Relaxed crystal structures

TiSn2O6 (Cmmm), relaxed in r2SCAN:
{"group": "Cmmm", "cell": {"a": 19.982, "b": 6.671, "c": 3.119}, "sites": [["Ti", "2a", 0, 0, 0], ["Ti", "2c", 0.5, 0, 0.5], ["Sn", "4h", 0.1648, 0, 0.5], ["Sn", "4g", 0.3349, 0, 0], ["O", "4g", 0.098, 0, 0], ["O", "4g", 0.2314, 0, 0], ["O", "4g", 0.4386, 0, 0], ["O", "4j", 0, 0.1928, 0.5], ["O", "8q", 0.1652, 0.3046, 0.5]]}

Pb2Ti3O8 (C2/m), relaxed in r2SCAN:
{"group": "C2/m", "cell": {"a": 12.414, "b": 6.006, "c": 5.145, "beta": 109.74}, "sites": [["Pb", "4i", 0.2977, 0, 0.8388], ["Ti", "2a", 0, 0, 0], ["Ti", "4h", 0, 0.2584, 0.5], ["O", "4i", 0.0855, 0, 0.397], ["O", "4i", 0.4041, 0, 0.5386], ["O", "8j", 0.089, 0.228, 0.8911]]}

Ba2Ti3O8 (C2/m), relaxed in r2SCAN:
{"group": "C2/m", "cell": {"a": 12.452, "b": 6.183, "c": 5.178, "beta": 109.71}, "sites": [["Ba", "4i", 0.2776, 0, 0.8267], ["Ti", "2a", 0, 0, 0], ["Ti", "4h", 0, 0.264, 0.5], ["O", "4i", 0.09, 0, 0.3958], ["O", "4i", 0.4026, 0, 0.5192], ["O", "8j", 0.0881, 0.2158, 0.8802]]}

Ti8O13 (P-1), relaxed in r2SCAN:
{"group": "P-1", "cell": {"a": 5.732, "b": 7.179, "c": 11.642, "alpha": 86.25, "beta": 86.79, "gamma": 70.34}, "sites": [["Ti", "2i", 0.2558, 0.132, 0.067], ["Ti", "2i", 0.2631, 0.6233, 0.0773], ["Ti", "2i", 0.6653, 0.2025, 0.1798], ["Ti", "2i", 0.6494, 0.717, 0.1613], ["Ti", "2i", 0.2232, 0.4588, 0.3042], ["Ti", "2i", 0.2397, 0.9546, 0.3112], ["Ti", "2i", 0.8093, 0.7053, 0.4461], ["Ti", "2i", 0.7871, 0.2114, 0.4584], ["O", "2i", 0.9123, 0.2455, 0.0637], ["O", "2i", 0.2593, 0.8679, 0.1462], ["O", "2i", 0.5101, 0.4924, 0.2039], ["O", "2i", 0.8699, 0.1091, 0.3003], ["O", "2i", 0.1483, 0.7209, 0.3801], ["O", "2i", 0.4471, 0.3311, 0.4409], ["O", "2i", 0.8062, 0.946, 0.5282], ["O", "2i", 0.0504, 0.5805, 0.5892], ["O", "2i", 0.4031, 0.1956, 0.676], ["O", "2i", 0.6807, 0.807, 0.7686], ["O", "2i", 0.0018, 0.4155, 0.8223], ["O", "2i", 0.3477, 0.0236, 0.911], ["O", "2i", 0.6084, 0.6485, 0.9896]]}
